Relaxed structures from a DFT study of an O vacancy near the interface of amorphous Al2O3 on amorphous In3GaZn2O8

They can include metastable forms and reference structures, such as a clean host or a free molecule. Learned potentials proposed many of the starting structures, and made any amorphous part.

A periodic cell (Al52Ga10In30O157Zn20, charge +2), relaxed in r2SCAN:
269
Lattice="11 0 0 0 11 0 0 0 26.1985" pbc="T T T"
O 0.372 10.109 0.205
In 8.342 3.429 0.338
O 7.532 9.424 0.307
In 2.573 3.747 0.602
O 5.606 7.105 0.647
Zn 3.556 0.371 0.749
Zn 6.812 0.156 0.814
O 9.311 5.105 1.028
Ga 5.782 5.214 1.036
In 3.526 7.449 1.092
In 9.409 9.133 1.147
O 6.01 3.157 1.165
O 1.371 7.748 1.185
O 3.898 5.195 1.423
In 0.146 6.039 1.403
Zn 0.075 2.454 1.561
O 3.315 9.702 1.743
O 9.217 2.248 1.81
O 3.374 2.037 1.931
Zn 1.37 9.727 1.934
O 1.104 3.968 2.271
O 5.871 0.12 2.525
O 9.468 7.458 2.451
O 0.89 0.817 2.58
Zn 8.541 5.639 2.705
O 8.945 10.513 2.694
In 5.423 2.151 2.846
O 6.606 5.574 2.765
O 4.021 7.275 3.167
Ga 2.395 1.537 3.434
Zn 4.152 5.169 3.388
In 4.371 9.509 3.549
Ga 10.436 0.102 3.59
O 0.311 9.42 3.64
Zn 9.018 2.672 3.652
O 0.633 6.493 3.663
O 7.275 1.938 3.993
O 9.591 4.472 4.116
Ga 10.24 7.71 4.131
O 6.232 8.943 4.208
In 7.379 10.691 4.213
O 4.762 3.534 4.266
In 0.755 4.423 4.321
Zn 2.406 7.131 4.284
O 3.509 0.354 4.38
In 6.473 6.897 4.466
O 10.215 1.444 4.828
O 2.687 5.292 4.844
O 1.858 2.582 4.866
O 8.57 7.086 5.061
O 3.061 8.721 5.266
Zn 1.276 9.396 5.344
O 6.95 4.825 5.68
O 8.901 10.149 5.711
In 6.574 2.727 5.761
O 10.904 8.047 5.902
O 6.386 0.433 6.019
In 3.4 3.815 6.037
Zn 4.399 0.476 6.092
In 8.993 5.041 6.078
O 5.306 6.951 6.202
Zn 1.556 1.407 6.434
O 0.193 4.707 6.558
O 4.723 2.338 6.701
O 0.902 10.673 6.75
In 9.607 0.85 6.768
O 8.518 2.852 6.862
In 8.913 8.396 6.898
Zn 0.467 6.597 7.105
Zn 5.954 5.478 7.215
In 4.026 8.229 7.152
O 2.253 2.737 7.575
O 9.459 6.437 7.666
O 4.316 10.317 7.726
O 1.897 7.768 7.812
O 4.199 4.773 7.92
In 6.551 10.764 8.021
O 7.219 8.758 8.1
Ga 1.015 9.46 8.164
In 0.31 3.613 8.383
O 8.504 0.486 8.492
O 10.994 1.485 8.656
In 4.167 2.722 8.732
O 6.904 4.883 8.816
O 10.284 9.167 8.767
In 7.854 2.822 8.902
O 6.067 1.697 8.993
O 4.544 7.817 9.216
Zn 8.636 5.689 9.265
O 9.53 3.953 9.642
O 1.928 9.646 9.732
In 4.858 5.578 9.811
Zn 2.299 7.6 9.835
O 1.641 3.777 9.944
In 3.856 10.298 9.938
Zn 1.501 1.804 10.138
In 6.635 8.282 10.062
In 9.848 0.288 10.176
O 5.964 10.3 10.237
O 3.396 1.387 10.344
Ga 10.219 8.083 10.324
O 8.553 7.25 10.438
O 4.87 3.637 10.521
O 0.563 6.87 10.484
O 8.268 1.698 10.822
Zn 6.425 1.131 10.893
O 3.2 6.33 11.068
O 6.066 6.564 11.214
O 0.355 1.188 11.497
In 1.529 5.102 11.511
O 9.938 9.529 11.508
Ga 3.978 2.676 11.756
In 9.3 3.156 11.87
O 3.658 9.594 12.016
Zn 7.886 6.379 12.143
In 4.523 7.468 12.346
O 10.863 4.36 12.469
O 7.846 4.509 12.511
O 5.223 1.422 12.552
O 6.188 8.734 12.641
O 2.829 3.702 12.7
Zn 5.243 10.407 12.923
Ga 9.853 8.919 13.268
Ga 0.43 1.289 13.368
O 9.622 1.58 13.377
O 8.583 7.585 13.483
In 2.267 9.277 13.534
O 0.496 8.138 13.706
O 5.466 3.925 14.021
O 3.316 7.462 13.954
Al 7.362 4.244 14.191
Al 10.989 4.205 14.214
Ga 5.747 2.106 14.267
Zn 3.582 4.429 14.339
O 1.233 10.924 14.299
O 7.482 2.516 14.624
O 0.8 2.683 14.57
In 7.064 8.624 14.557
O 6.201 10.618 14.621
O 1.193 5.384 14.684
O 9.383 4.558 14.845
O 9.325 9.922 14.765
Al 0.668 7.023 15.081
In 8.923 1.123 15.27
O 7.147 5.674 15.283
O 2.98 9.425 15.564
O 3.909 5.78 15.83
Al 3.559 7.669 15.841
O 5.027 1.598 15.911
Al 8.858 5.903 15.874
O 10.075 7.222 15.87
O 5.527 7.704 15.856
Al 1.71 10.526 16.11
O 2.845 3.518 16.17
Al 5.963 0.113 16.3
Al 5.636 5.856 16.333
Al 9.659 8.953 16.278
Al 1.083 2.58 16.377
O 1.847 7.084 16.351
Al 2.133 5.225 16.501
O 7.949 8.543 16.568
O 10.253 2.032 16.654
O 7.651 0.396 16.794
O 1.928 1.107 16.794
O 0.209 9.718 16.839
Al 4.349 2.915 16.952
O 0.472 4.218 17.02
O 5.611 4.177 17.158
O 8.766 5.087 17.432
Al 6.415 8.278 17.449
O 5.369 9.852 17.353
Al 9.682 3.528 17.452
O 3.843 7.761 17.829
O 7.921 2.84 17.861
O 6.53 6.41 17.894
Al 7.155 4.429 18.064
O 2.514 10.243 18.165
O 2.42 5.277 18.291
Al 7.802 1.19 18.376
O 4.078 2.027 18.429
Al 4.005 9.405 18.369
Al 0.767 9.594 18.598
Al 2.424 1.091 18.675
O 1.321 2.527 18.791
Al 2.632 6.927 18.827
Al 1.05 4.337 19.031
O 1.261 7.979 19.113
O 6.35 0.57 19.179
O 10.073 3.455 19.236
O 6.734 8.548 19.204
O 10.083 9.068 19.212
O 9.242 0.842 19.356
O 0.711 0.169 19.537
O 10.961 5.704 19.451
Al 10.8 1.823 19.554
Al 7.14 6.81 19.633
O 7.411 4.751 19.824
Al 4.957 1.536 19.939
Al 10.611 7.414 19.879
Al 9.35 5.027 20.004
O 8.852 6.803 20
O 4.457 9.365 20.142
Al 9.424 10.308 20.249
Al 6.309 9.975 20.303
O 3.268 0.851 20.382
O 3.371 6.758 20.441
O 1.818 4.267 20.823
O 5.868 6.401 20.832
O 5.826 2.841 20.909
O 7.915 10.174 21.069
Al 4.745 7.757 21.235
O 0.384 1.872 21.279
Al 6.051 4.655 21.276
Al 0.898 0.157 21.442
O 5.485 0.367 21.414
Al 3.726 10.472 21.497
Al 2.897 5.48 21.553
O 0.093 7.412 21.601
O 2.026 9.799 21.558
O 9.698 4.676 21.718
O 10.361 10.364 21.729
O 6.099 8.767 21.939
Al 1.362 3.07 22.046
Al 6.379 1.714 22.232
O 4.311 4.577 22.173
Al 1.653 8.12 22.374
Al 0.1 5.746 22.532
O 3.587 8.215 22.564
Al 7.524 9.465 22.64
O 8.079 2.127 22.682
O 1.877 6.286 22.734
O 7.107 4.767 22.791
Al 8.667 3.858 22.903
O 2.753 2.384 22.966
O 0.651 4.04 23.272
O 3.907 10.86 23.332
Al 10.431 9.952 23.43
O 0.961 0.389 23.452
Al 4.101 3.406 23.5
O 8.96 8.828 23.47
O 7 10.936 23.634
O 5.544 2.364 23.672
Al 2.594 0.863 23.883
O 0.714 8.759 23.87
O 10.142 5.949 24
O 4.995 6.365 24.125
Al 8.307 1.166 24.212
Al 6.548 5.687 24.229
Al 4.11 7.827 24.191
Al 5.344 10.709 24.36
Al 9.293 7.359 24.486
O 9.76 0.242 24.564
O 9.248 3.517 24.551
O 7.576 7.032 24.841
O 5.362 9.009 24.822
Al 10.956 4.081 24.878
Al 0.443 0.683 25.337
O 4.005 3.381 25.289
O 2.804 8.027 25.351
O 2.279 0.778 25.577
Al 5.681 2.578 25.587
O 6.589 4.522 25.568
Al 1.008 8.422 25.639
O 7.434 1.714 25.658
O 5.157 0.715 25.827
O 0.282 2.422 25.799
Al 6.555 8.139 25.82
O 10.236 7.822 25.902
O 1.059 4.99 25.963

A periodic cell (Al52Ga10In30O157Zn20, charge +2), relaxed in r2SCAN:
269
Lattice="11 0 0 0 11 0 0 0 26.1985" pbc="T T T"
O 0.374 10.094 0.199
In 8.312 3.436 0.333
O 7.527 9.413 0.29
In 2.555 3.704 0.619
O 5.571 7.085 0.62
Zn 6.847 0.162 0.801
Zn 3.555 0.344 0.763
O 9.31 5.099 0.998
Ga 5.754 5.194 1.034
In 3.499 7.423 1.097
In 9.402 9.11 1.138
O 5.973 3.137 1.155
O 1.349 7.723 1.18
O 3.874 5.163 1.426
In 0.153 5.997 1.428
Zn 0.058 2.408 1.588
O 3.299 9.668 1.739
O 9.189 2.235 1.769
Zn 1.355 9.725 1.937
O 3.32 2.01 1.95
O 1.074 3.939 2.288
O 9.48 7.433 2.43
O 5.862 0.097 2.477
O 0.868 0.783 2.607
O 8.919 10.509 2.647
O 6.602 5.557 2.73
Zn 8.532 5.639 2.677
In 5.365 2.109 2.826
O 4.02 7.228 3.161
Zn 4.123 5.132 3.396
Ga 2.357 1.509 3.494
In 4.364 9.477 3.538
Ga 10.382 0.075 3.607
Zn 8.954 2.701 3.595
O 0.281 9.4 3.625
O 0.631 6.46 3.673
O 7.225 1.945 3.955
O 9.56 4.482 4.095
Ga 10.249 7.692 4.114
O 6.238 8.919 4.16
In 7.341 10.693 4.162
O 3.571 0.354 4.333
O 4.74 3.497 4.273
Zn 2.407 7.087 4.291
In 0.726 4.37 4.351
In 6.454 6.874 4.441
O 10.138 1.496 4.744
O 1.809 2.524 4.945
O 2.669 5.245 4.851
O 8.57 7.105 5.031
O 3.07 8.688 5.226
Zn 1.289 9.389 5.299
O 6.918 4.884 5.616
O 8.942 10.182 5.602
In 6.48 2.776 5.693
O 10.909 8.056 5.894
O 6.379 0.429 5.982
Zn 4.366 0.471 6.089
In 3.362 3.776 6.07
In 8.964 5.065 6.059
O 5.286 6.955 6.173
In 9.412 0.979 6.646
O 0.146 4.7 6.551
Zn 1.434 1.423 6.674
O 4.703 2.313 6.732
O 8.376 2.925 6.817
In 8.913 8.433 6.811
O 1.186 10.58 6.762
Zn 0.461 6.585 7.082
In 4.019 8.23 7.124
Zn 5.949 5.493 7.19
O 2.266 2.814 7.641
O 9.461 6.491 7.641
O 4.33 10.296 7.721
O 1.907 7.715 7.819
O 4.241 4.747 7.932
O 7.241 8.774 8.021
In 6.511 10.775 7.991
O 10.847 1.538 8.203
Ga 1.087 9.43 8.168
O 8.443 0.491 8.425
In 0.348 3.587 8.393
In 4.163 2.722 8.799
O 6.943 4.954 8.795
O 10.339 9.316 8.831
In 7.81 2.874 8.877
O 6.068 1.71 9.016
Zn 8.686 5.738 9.243
O 4.604 7.733 9.152
O 9.533 3.967 9.619
In 4.884 5.624 9.781
Zn 2.365 7.611 9.827
O 1.987 9.585 9.753
In 3.839 10.415 9.948
In 9.95 0.344 9.963
O 1.59 3.986 9.951
In 6.649 8.264 9.957
O 5.964 10.259 10.213
O 3.432 1.417 10.302
O 8.586 7.302 10.433
Ga 10.231 8.192 10.358
O 4.979 3.717 10.55
O 0.574 6.983 10.518
O 8.356 1.676 10.751
Zn 6.51 1.075 10.858
Zn 1.868 2.327 10.918
O 3.235 6.375 11.107
O 6.099 6.607 11.224
O 0.278 1.432 11.47
In 1.466 5.294 11.516
O 9.994 9.62 11.554
In 9.414 3.145 11.738
O 3.696 9.636 12.036
Ga 4.42 3.075 12.11
Zn 7.894 6.391 12.124
In 4.559 7.516 12.36
O 5.429 1.416 12.537
O 2.666 3.559 12.491
O 10.862 4.422 12.492
O 7.938 4.489 12.524
O 6.205 8.765 12.71
Zn 5.304 10.454 12.902
Ga 9.875 8.922 13.27
Ga 0.384 1.304 13.386
O 9.598 1.687 13.458
O 8.614 7.571 13.501
In 2.29 9.293 13.518
O 0.523 8.138 13.707
O 5.016 3.687 13.798
O 3.321 7.471 13.957
Al 0.04 4.213 14.216
Al 7.821 4.275 14.248
Ga 5.806 2.069 14.312
Zn 3.196 4.264 14.346
O 1.208 10.929 14.275
O 0.849 2.7 14.588
O 1.288 5.375 14.635
In 7.102 8.658 14.568
O 6.278 10.691 14.65
O 7.465 2.641 14.751
O 9.318 9.912 14.79
O 9.474 4.66 14.907
Al 0.73 7.019 15.066
In 8.903 1.118 15.307
O 7.171 5.614 15.264
O 2.975 9.424 15.562
O 3.907 5.756 15.838
Al 3.578 7.652 15.831
O 5.55 7.677 15.842
O 10.156 7.235 15.883
O 5.06 1.592 15.957
Al 8.845 6.034 15.955
Al 1.711 10.529 16.097
O 2.829 3.506 16.226
Al 5.991 0.111 16.345
Al 5.634 5.821 16.298
Al 9.697 8.946 16.293
Al 1.082 2.587 16.433
O 1.868 7.069 16.366
Al 2.182 5.24 16.572
O 7.998 8.397 16.566
O 10.253 2.067 16.652
O 7.69 0.365 16.84
O 1.929 1.099 16.793
O 0.226 9.733 16.848
Al 4.357 2.902 16.973
O 0.483 4.255 17.015
O 5.621 4.155 17.135
O 5.394 9.816 17.34
O 8.77 5.109 17.448
Al 6.417 8.228 17.445
Al 9.695 3.558 17.468
O 3.859 7.753 17.836
O 7.934 2.85 17.869
O 6.525 6.375 17.886
Al 7.151 4.435 18.065
O 2.537 10.243 18.175
O 2.439 5.279 18.343
Al 7.811 1.206 18.406
Al 4.024 9.397 18.367
O 4.071 2.03 18.45
Al 0.789 9.601 18.607
Al 2.425 1.081 18.691
O 1.319 2.534 18.76
Al 2.65 6.938 18.855
Al 1.052 4.345 19.064
O 1.271 7.983 19.117
O 6.342 0.568 19.16
O 10.089 3.465 19.241
O 6.737 8.527 19.192
O 10.094 9.075 19.205
O 9.252 0.852 19.371
O 10.96 5.714 19.447
O 0.727 0.18 19.533
Al 10.807 1.827 19.56
Al 7.14 6.794 19.644
O 7.415 4.754 19.825
Al 10.617 7.421 19.885
Al 4.956 1.53 19.956
Al 9.352 5.035 20.011
O 8.853 6.809 20.004
O 4.464 9.357 20.139
Al 6.308 9.959 20.299
Al 9.43 10.308 20.251
O 3.265 0.849 20.396
O 3.372 6.76 20.466
O 1.808 4.265 20.838
O 5.866 6.39 20.838
O 5.837 2.831 20.914
O 7.915 10.17 21.055
O 0.392 1.876 21.276
Al 6.049 4.644 21.29
Al 4.75 7.748 21.256
O 5.492 0.358 21.402
Al 0.906 0.16 21.46
O 2.023 9.79 21.545
Al 3.726 10.459 21.499
Al 2.893 5.476 21.571
O 0.098 7.409 21.602
O 9.71 4.665 21.712
O 10.365 10.365 21.727
O 6.107 8.764 21.93
Al 1.356 3.068 22.065
Al 6.388 1.696 22.245
O 4.308 4.563 22.169
Al 1.653 8.121 22.379
Al 0.092 5.744 22.549
O 3.587 8.226 22.57
Al 7.521 9.477 22.637
O 8.086 2.135 22.67
O 1.872 6.283 22.749
O 7.113 4.768 22.795
Al 8.678 3.868 22.909
O 2.751 2.384 22.969
O 0.642 4.035 23.291
O 3.914 10.862 23.321
O 0.974 0.391 23.437
Al 10.422 9.94 23.428
Al 4.099 3.402 23.506
O 8.949 8.828 23.46
O 6.998 10.957 23.615
O 5.541 2.361 23.669
Al 2.605 0.86 23.886
O 0.714 8.761 23.865
O 10.081 5.937 23.975
O 4.983 6.358 24.087
Al 8.332 1.2 24.212
Al 6.536 5.685 24.23
Al 4.102 7.82 24.198
Al 5.346 10.708 24.361
O 9.257 3.458 24.55
Al 9.266 7.356 24.481
O 9.769 0.241 24.555
O 7.553 7.033 24.84
O 5.357 9.005 24.811
Al 10.965 4.016 24.907
Al 0.455 0.655 25.341
O 3.989 3.365 25.289
O 2.792 8.008 25.349
O 2.288 0.744 25.574
O 7.423 1.708 25.65
Al 5.661 2.556 25.588
O 6.576 4.517 25.565
Al 0.996 8.407 25.639
O 5.145 0.707 25.823
O 0.305 2.39 25.816
Al 6.537 8.135 25.824
O 10.224 7.825 25.876
O 1.052 4.959 25.971

A periodic cell (Al52Ga10In30O157Zn20, charge +1, net moment 1 μB), relaxed in r2SCAN:
269
Lattice="11 0 0 0 11 0 0 0 26.1985" pbc="T T T"
O 0.352 10.084 0.207
O 7.557 9.483 0.256
In 8.266 3.517 0.401
In 2.57 3.737 0.637
O 5.567 7.168 0.637
Zn 6.938 0.241 0.809
Zn 3.615 0.337 0.761
O 9.251 5.178 1.013
Ga 5.749 5.274 1.044
In 3.482 7.444 1.092
In 9.413 9.118 1.086
O 5.997 3.191 1.155
O 1.331 7.74 1.164
O 3.872 5.207 1.418
In 0.106 6.04 1.406
Zn 0.059 2.425 1.617
O 9.193 2.234 1.731
O 3.287 9.671 1.725
O 3.307 2.024 1.926
Zn 1.352 9.726 1.944
O 1.061 3.968 2.275
O 5.855 0.099 2.443
O 9.452 7.495 2.413
O 0.865 0.797 2.58
O 8.864 10.517 2.602
Zn 8.478 5.724 2.708
In 5.349 2.118 2.788
O 6.544 5.611 2.759
O 3.96 7.244 3.159
Zn 4.126 5.159 3.413
Ga 10.336 0.112 3.519
Ga 2.354 1.527 3.48
In 4.319 9.446 3.535
Zn 8.879 2.702 3.556
O 0.568 6.5 3.632
O 0.237 9.436 3.616
O 7.168 1.939 3.962
O 9.444 4.488 4.015
Ga 10.203 7.735 4.122
O 4.698 3.494 4.229
O 6.17 8.914 4.23
In 7.279 10.686 4.162
O 3.524 0.323 4.289
In 0.639 4.414 4.308
Zn 2.328 7.099 4.264
In 6.422 6.867 4.545
O 10.045 1.484 4.675
O 2.642 5.266 4.819
O 1.766 2.542 4.918
O 8.555 7.106 5.016
O 2.987 8.683 5.205
Zn 1.241 9.499 5.276
In 6.316 2.828 5.645
O 8.819 10.148 5.631
O 6.851 4.936 5.674
O 10.881 8.099 5.923
Zn 4.299 0.424 6.046
O 6.332 0.474 6.03
In 8.943 4.965 6.049
In 3.133 3.839 6.154
O 0.089 4.726 6.339
O 5.193 6.901 6.261
In 9.152 1.004 6.544
Zn 1.173 1.538 6.537
O 4.487 2.307 6.61
O 8.149 2.914 6.807
In 8.862 8.373 6.84
O 1.302 10.594 6.812
Zn 0.373 6.482 7.015
In 3.876 8.191 7.09
Zn 5.874 5.443 7.293
O 9.343 6.386 7.648
O 10.676 1.694 7.707
O 4.292 10.257 7.676
O 2.091 2.833 7.797
O 1.797 7.613 7.826
O 4.159 4.666 8.033
O 7.13 8.725 7.973
Ga 0.877 9.29 8.013
In 6.422 10.739 8.037
O 8.303 0.587 8.5
In 4.004 2.52 8.648
O 10.15 9.1 8.689
In 7.729 2.788 8.895
O 6.788 4.82 8.939
O 5.876 1.676 9.036
In 0.297 3.082 9.073
O 4.3 7.854 9.218
Zn 8.616 5.597 9.257
O 1.787 9.588 9.65
O 9.418 3.863 9.762
Zn 2.28 7.416 9.78
In 6.514 8.057 9.835
In 3.875 10.036 9.826
In 4.735 5.288 9.969
O 3.037 1.103 10.13
Zn 1.239 0.295 10.194
O 5.977 10.074 10.24
In 9.198 0.186 10.317
Ga 10.071 8.104 10.275
O 8.46 7.185 10.433
O 1.666 3.822 10.51
O 0.468 6.968 10.548
O 10.865 1.429 10.579
O 4.514 3.34 10.735
O 7.903 1.775 10.985
Zn 5.917 1.876 11.031
O 3.096 6.197 11.176
O 5.946 6.479 11.173
Ga 2.878 2.637 11.251
O 9.847 9.538 11.509
In 1.166 5.458 11.814
O 3.647 9.423 11.898
In 9.138 3.041 12.033
Zn 7.789 6.447 12.212
Zn 5.571 10.244 12.326
In 4.454 7.386 12.37
O 5.311 1.064 12.621
O 10.712 4.163 12.585
O 7.761 4.569 12.666
O 6.186 8.533 12.777
O 2.537 2.274 12.968
Ga 9.923 8.956 13.3
O 10.116 1.531 13.387
O 8.652 7.612 13.521
In 2.494 9.409 13.634
Ga 0.933 1.568 13.685
O 0.627 8.351 13.702
O 1.097 5.638 14.019
O 3.372 7.52 14.045
O 5.338 3.526 14.12
Ga 5.956 1.616 14.246
Al 7.039 4.113 14.202
Al 0.02 4.277 14.312
O 7.659 2.421 14.41
Zn 3.439 3.322 14.373
O 1.448 0.007 14.463
In 7.121 8.687 14.612
O 6.452 10.699 14.749
O 9.433 9.965 14.803
O 1.037 2.97 14.876
Al 0.792 7.086 14.955
In 9.166 1.141 15.272
O 9.642 4.464 15.345
O 7.199 5.53 15.336
O 3.104 9.408 15.698
O 10.194 7.252 15.789
Al 8.908 5.977 15.942
Al 3.658 7.643 15.894
O 5.67 7.72 15.926
O 4.054 5.833 16.003
O 5.284 1.565 16.055
Al 1.876 10.546 16.236
O 3.075 3.512 16.305
O 1.913 6.94 16.261
Al 9.795 8.967 16.285
Al 5.736 5.883 16.431
Al 6.228 0.115 16.463
O 8.099 8.49 16.606
O 10.428 2.101 16.741
Al 1.24 2.667 16.682
Al 2.471 5.248 16.691
O 7.933 0.423 16.87
O 2.099 1.15 16.851
O 0.327 9.745 16.883
Al 4.605 2.894 17.033
O 0.732 4.395 17.067
Al 9.802 3.725 17.262
O 5.751 4.212 17.269
O 5.529 9.844 17.423
Al 6.561 8.284 17.504
O 8.871 5.288 17.586
O 8.071 2.959 17.774
O 3.871 7.797 17.878
O 6.611 6.458 17.973
Al 7.286 4.511 18.129
O 2.621 10.287 18.209
Al 7.96 1.334 18.386
Al 4.109 9.434 18.373
O 4.19 2.077 18.506
O 2.6 5.34 18.461
Al 0.85 9.669 18.645
Al 2.549 1.138 18.73
O 1.447 2.618 18.721
Al 1.116 4.449 19.049
Al 2.713 7.007 18.952
O 6.475 0.686 19.134
O 10.228 3.578 19.119
O 1.338 8.062 19.162
O 10.159 9.166 19.244
O 6.848 8.595 19.256
O 9.341 0.971 19.413
O 0.814 0.275 19.512
Al 10.889 1.932 19.5
O 0.065 5.833 19.451
Al 7.223 6.864 19.713
O 7.502 4.8 19.882
Al 9.453 5.103 19.924
Al 10.669 7.511 19.911
Al 5.073 1.605 19.996
O 8.934 6.875 20.046
O 4.542 9.418 20.151
Al 6.386 10.047 20.294
Al 9.481 10.413 20.26
O 3.335 0.926 20.432
O 3.427 6.848 20.557
O 1.845 4.352 20.878
O 5.932 6.453 20.882
O 5.919 2.893 20.976
O 7.975 10.274 21.072
O 0.462 1.961 21.232
Al 6.138 4.696 21.323
Al 4.825 7.821 21.309
Al 0.971 0.247 21.436
O 5.579 0.424 21.378
O 2.076 9.863 21.538
Al 3.791 10.523 21.497
O 9.84 4.681 21.611
Al 2.94 5.541 21.628
O 0.142 7.496 21.628
O 10.429 10.456 21.72
O 6.167 8.846 21.976
Al 1.376 3.146 22.076
O 4.361 4.628 22.206
Al 6.512 1.733 22.307
Al 1.698 8.199 22.386
Al 0.101 5.804 22.508
O 3.623 8.32 22.596
O 8.175 2.323 22.686
Al 7.559 9.62 22.659
O 7.183 4.889 22.832
O 1.878 6.343 22.791
O 2.764 2.461 23.001
Al 8.825 4.13 22.963
O 0.629 4.082 23.325
O 3.984 10.956 23.298
O 1.018 0.469 23.418
Al 10.454 10.035 23.415
Al 4.142 3.448 23.514
O 8.979 8.934 23.468
O 7.026 0.117 23.574
O 5.586 2.429 23.69
O 9.809 5.918 23.76
Al 2.65 0.906 23.875
O 0.744 8.848 23.864
O 4.988 6.449 24.106
Al 6.541 5.778 24.243
Al 4.122 7.919 24.22
Al 8.54 1.525 24.256
Al 9.23 7.409 24.414
Al 5.409 10.812 24.353
O 9.834 0.346 24.562
O 9.337 3.383 24.6
O 7.537 7.135 24.849
O 5.361 9.112 24.834
Al 0.066 3.871 24.958
O 4.002 3.402 25.301
Al 0.529 0.625 25.352
O 2.792 8.044 25.352
O 2.347 0.64 25.552
Al 5.683 2.6 25.59
O 6.584 4.614 25.582
Al 1.002 8.423 25.622
O 7.46 1.795 25.656
O 5.187 0.775 25.836
O 10.249 7.78 25.803
Al 6.528 8.222 25.837
O 0.456 2.349 25.861
O 1.018 4.965 25.971
